Relaxed structures: Pmn21 Ag3PS4(010) on I4/mmm Cs2HgO2(101)

2 cells of Ag3PS4(010) on 3 of Cs2HgO2(101), with [10-1] along [1-3-1]; the film is strained by +0.7% and +0.7% in the plane and −0.6% along its normal. The learned potential PET-MAD placed the film on the substrate, for up to three pairs of terminations. DFT then relaxed up to 6 Å on each side of the interface, with the rest of the substrate held and the rest of the film rigid, and the same atoms of each slab alone.

The interface (48 Ag, 30 Cs, 15 Hg, 30 O, 16 P and 64 S atoms), relaxed in r2SCAN+rVV10:
203
Lattice="-6.5365 -7.6083 0 6.5365 -7.6083 0 0 0 61.44" pbc="T T F"
Cs 0.001 -14.709 6.865
Cs -2.178 -7.101 6.865
Cs 2.18 -7.101 6.865
O 0.005 -12.147 7.903
O -2.174 -4.539 7.903
O 2.184 -4.539 7.903
Hg -0.001 -10.217 8.172
Hg -2.18 -2.608 8.172
Hg 2.178 -2.608 8.172
O -4.364 -8.262 8.518
O -0.006 -8.262 8.518
O 4.351 -8.262 8.518
Cs -4.362 -5.48 9.685
Cs -0.004 -5.48 9.685
Cs 4.354 -5.48 9.685
Cs -2.181 -8.531 10.978
Cs 2.177 -8.531 10.978
Cs -0.002 -0.923 10.978
O 0 -13.373 11.873
O -2.179 -5.765 11.873
O 2.179 -5.765 11.873
Hg 0 -11.473 12.441
Hg -2.179 -3.864 12.441
Hg 2.179 -3.864 12.441
O -4.358 -9.572 13.009
O 0 -9.572 13.009
O 4.358 -9.572 13.009
Cs -4.358 -6.785 13.843
Cs 0 -6.785 13.843
Cs 4.358 -6.785 13.843
Cs -2.179 -9.8 15.215
Cs 2.179 -9.8 15.215
Cs 0 -2.192 15.215
O 0 -14.621 16.049
O -2.179 -7.013 16.049
O 2.179 -7.013 16.049
Hg 0 -12.721 16.617
Hg -2.179 -5.112 16.617
Hg 2.179 -5.112 16.617
O 0 -10.82 17.185
O -2.179 -3.212 17.185
O 2.179 -3.212 17.185
Cs -4.358 -8.033 18.018
Cs 0 -8.033 18.018
Cs 4.358 -8.033 18.018
Cs -2.179 -11.048 19.391
Cs 2.179 -11.048 19.391
Cs 0 -3.44 19.391
O -2.179 -8.261 20.224
O 2.179 -8.261 20.224
O 0 -0.652 20.224
Hg 0 -13.969 20.792
Hg -2.179 -6.36 20.792
Hg 2.179 -6.36 20.792
O 0.006 -12.081 21.329
O -2.189 -4.469 21.321
O 2.187 -4.467 21.32
Cs -4.352 -9.29 22.218
Cs 0.015 -9.315 22.254
Cs 4.348 -9.306 22.253
Cs -2.139 -12.392 23.544
Cs -0.018 -4.765 23.507
Cs 2.174 -12.383 23.599
O -2.101 -9.568 24.578
O -0.045 -1.917 24.56
O 2.177 -9.639 24.686
Hg 2.171 -7.684 25.014
Hg -2.12 -7.632 25.008
Hg 6.512 -7.605 25.053
O 2.164 -5.75 25.256
O -2.135 -5.715 25.366
O -0.003 -13.306 25.465
Cs 2.181 -3.08 26.058
Cs -2.134 -3.106 26.317
Cs -0.009 -10.695 26.395
S 2.387 -12.273 29.095
S 2.301 -8.935 29.097
S -4.125 -8.929 29.162
S 2.325 -4.692 29.18
Ag 0.159 -12.715 29.963
Ag 0.035 -4.907 30.008
Ag 0.181 -0.898 30.018
Ag 0.064 -8.672 30.074
S -1.532 -2.904 30.143
S -1.515 -10.689 30.165
P -3.584 -10.63 30.203
P 2.935 -10.591 30.154
Ag 2.631 -6.845 30.521
Ag -3.848 -6.767 30.551
S -1.226 -6.787 31.051
S 5.275 -6.799 31.069
S 2.099 -10.595 32.06
S 2.113 -2.976 32.107
Ag -0.5 -10.592 32.521
Ag -0.494 -2.989 32.498
P -0.356 -14.396 32.932
S -4.842 -6.776 32.915
P -0.352 -6.787 32.925
S 1.698 -6.794 32.908
Ag -3.441 -8.868 33.621
Ag 3.092 -8.911 33.614
Ag -3.444 -4.661 33.617
Ag 3.088 -4.699 33.621
S -0.995 -12.711 33.93
S -0.991 -8.475 33.929
S 5.546 -8.475 33.929
S -0.995 -5.103 33.93
S 2.277 -12.279 36.055
S -4.262 -8.907 36.053
S 2.274 -8.907 36.053
S 2.277 -4.671 36.055
Ag -0.168 -12.738 36.365
Ag -0.165 -8.442 36.365
Ag -0.168 -5.13 36.365
Ag -0.165 -0.833 36.365
P -3.615 -10.592 37.062
S -1.575 -10.59 37.061
P 2.922 -10.592 37.062
S -1.575 -2.982 37.061
Ag -3.808 -6.79 37.414
Ag 2.728 -6.79 37.414
S -1.23 -6.788 37.877
S 5.307 -6.788 37.877
S 2.04 -10.59 38.921
S 2.04 -2.981 38.921
Ag -0.539 -10.594 39.383
Ag -0.539 -2.986 39.383
P -0.347 -14.397 39.735
S -4.843 -6.787 39.736
P -0.347 -6.788 39.735
S 1.693 -6.787 39.736
Ag -3.434 -8.933 40.435
Ag 3.103 -8.933 40.435
Ag -3.436 -4.642 40.428
Ag 3.101 -4.642 40.428
S -0.995 -12.711 40.744
S -0.991 -8.475 40.743
S 5.546 -8.475 40.743
S -0.995 -5.103 40.744
S 2.277 -12.279 42.869
S -4.262 -8.907 42.867
S 2.274 -8.907 42.867
S 2.277 -4.671 42.869
Ag -0.168 -12.738 43.179
Ag -0.165 -8.442 43.179
Ag -0.168 -5.13 43.179
Ag -0.165 -0.833 43.179
P -3.615 -10.592 43.876
S -1.575 -10.59 43.875
P 2.922 -10.592 43.876
S -1.575 -2.982 43.875
Ag -3.808 -6.79 44.228
Ag 2.728 -6.79 44.228
S -1.23 -6.788 44.691
S 5.307 -6.788 44.691
S 2.04 -10.59 45.735
S 2.04 -2.981 45.735
Ag -0.539 -10.594 46.196
Ag -0.539 -2.986 46.196
P -0.347 -14.397 46.549
S -4.843 -6.787 46.549
P -0.347 -6.788 46.549
S 1.693 -6.787 46.549
Ag -3.434 -8.933 47.248
Ag 3.103 -8.933 47.248
Ag -3.436 -4.642 47.242
Ag 3.101 -4.642 47.242
S -0.995 -12.711 47.557
S -0.991 -8.475 47.556
S 5.546 -8.475 47.556
S -0.995 -5.103 47.557
S 2.277 -12.279 49.683
S -4.262 -8.907 49.681
S 2.274 -8.907 49.681
S 2.277 -4.671 49.683
Ag -0.175 -12.753 50.026
Ag -0.177 -8.429 50.028
Ag -0.175 -5.145 50.026
Ag -0.177 -0.82 50.028
P -3.614 -10.593 50.68
S -1.565 -10.594 50.682
P 2.923 -10.593 50.68
S -1.565 -2.986 50.682
Ag -3.862 -6.793 51.135
Ag 2.675 -6.793 51.135
S -1.205 -6.786 51.586
S 5.331 -6.786 51.586
S 2.009 -10.592 52.534
S 2.009 -2.983 52.534
Ag -0.671 -10.584 53.084
Ag -0.671 -2.976 53.084
P -0.34 -14.39 53.488
S -4.824 -6.791 53.512
P -0.34 -6.782 53.488
S 1.713 -6.791 53.512
Ag -3.175 -4.779 53.547
Ag 3.362 -4.779 53.547
Ag -3.169 -8.807 53.556
Ag 3.367 -8.807 53.556
S -0.959 -12.72 54.515
S -0.958 -8.45 54.52
S 5.578 -8.45 54.52
S -0.959 -5.111 54.515

The strained slab of Pmn21 Ag3PS4(010) alone (48 Ag, 16 P and 64 S atoms), relaxed in r2SCAN+rVV10:
128
Lattice="-6.5365 -7.6083 0 6.5365 -7.6083 0 0 0 40.32" pbc="T T F"
S 2.34 -12.263 7.465
S -4.196 -8.912 7.469
S 2.351 -8.914 7.468
S 2.351 -4.653 7.467
Ag 0.116 -12.577 8.419
Ag 0.128 -8.587 8.418
Ag 0.131 -4.989 8.416
Ag 0.114 -0.999 8.423
P -3.587 -10.585 8.5
S -1.524 -10.582 8.483
P 2.949 -10.591 8.498
S -1.524 -2.994 8.482
Ag -3.913 -6.782 8.869
Ag 2.633 -6.783 8.874
S -1.245 -6.786 9.429
S 5.295 -6.786 9.427
S 2.102 -10.588 10.409
S 2.104 -2.981 10.411
Ag -0.519 -10.591 10.841
Ag -0.519 -2.983 10.841
P -0.334 -14.394 11.283
S -4.82 -6.784 11.273
P -0.334 -6.786 11.284
S 1.717 -6.787 11.274
Ag -3.422 -8.913 11.954
Ag 3.116 -8.92 11.955
Ag -3.424 -4.651 11.955
Ag 3.112 -4.657 11.954
S -0.973 -12.709 12.285
S -0.969 -8.472 12.284
S 5.568 -8.472 12.284
S -0.973 -5.1 12.285
S 2.299 -12.276 14.411
S -4.24 -8.904 14.409
S 2.296 -8.904 14.409
S 2.299 -4.668 14.411
Ag -0.146 -12.736 14.721
Ag -0.143 -8.439 14.721
Ag -0.146 -5.127 14.721
Ag -0.143 -0.831 14.721
P -3.593 -10.59 15.418
S -1.553 -10.588 15.417
P 2.944 -10.59 15.418
S -1.553 -2.979 15.417
Ag -3.786 -6.787 15.769
Ag 2.75 -6.787 15.769
S -1.208 -6.785 16.233
S 5.329 -6.785 16.233
S 2.062 -10.587 17.276
S 2.062 -2.979 17.276
Ag -0.517 -10.591 17.738
Ag -0.517 -2.983 17.738
P -0.325 -14.394 18.09
S -4.821 -6.785 18.091
P -0.325 -6.786 18.09
S 1.715 -6.785 18.091
Ag -3.412 -8.93 18.79
Ag 3.125 -8.93 18.79
Ag -3.414 -4.639 18.783
Ag 3.123 -4.639 18.783
S -0.973 -12.709 19.099
S -0.969 -8.472 19.098
S 5.568 -8.472 19.098
S -0.973 -5.1 19.099
S 2.299 -12.276 21.225
S -4.24 -8.904 21.223
S 2.296 -8.904 21.223
S 2.299 -4.668 21.225
Ag -0.146 -12.736 21.535
Ag -0.143 -8.439 21.535
Ag -0.146 -5.127 21.535
Ag -0.143 -0.831 21.535
P -3.593 -10.59 22.232
S -1.553 -10.588 22.231
P 2.944 -10.59 22.232
S -1.553 -2.979 22.231
Ag -3.786 -6.787 22.583
Ag 2.75 -6.787 22.583
S -1.208 -6.785 23.046
S 5.329 -6.785 23.046
S 2.062 -10.587 24.09
S 2.062 -2.979 24.09
Ag -0.517 -10.591 24.552
Ag -0.517 -2.983 24.552
P -0.325 -14.394 24.904
S -4.821 -6.785 24.905
P -0.325 -6.786 24.904
S 1.715 -6.785 24.905
Ag -3.412 -8.93 25.604
Ag 3.125 -8.93 25.604
Ag -3.414 -4.639 25.597
Ag 3.123 -4.639 25.597
S -0.973 -12.709 25.913
S -0.969 -8.472 25.912
S 5.568 -8.472 25.912
S -0.973 -5.1 25.913
S 2.299 -12.276 28.038
S -4.24 -8.904 28.036
S 2.296 -8.904 28.036
S 2.299 -4.668 28.038
Ag -0.153 -12.751 28.381
Ag -0.155 -8.426 28.383
Ag -0.153 -5.143 28.381
Ag -0.155 -0.818 28.383
P -3.592 -10.59 29.035
S -1.543 -10.591 29.037
P 2.945 -10.59 29.035
S -1.543 -2.983 29.037
Ag -3.84 -6.79 29.491
Ag 2.697 -6.79 29.491
S -1.183 -6.784 29.942
S 5.353 -6.784 29.942
S 2.031 -10.589 30.89
S 2.031 -2.981 30.89
Ag -0.649 -10.581 31.439
Ag -0.649 -2.973 31.439
P -0.318 -14.388 31.844
P -0.318 -6.779 31.844
Ag -3.147 -8.804 31.912
Ag 3.389 -8.804 31.912
S -4.802 -6.789 31.867
S 1.735 -6.789 31.867
Ag -3.153 -4.777 31.903
Ag 3.384 -4.777 31.903
S -0.937 -12.717 32.87
S -0.936 -8.447 32.876
S 5.6 -8.447 32.876
S -0.937 -5.109 32.87
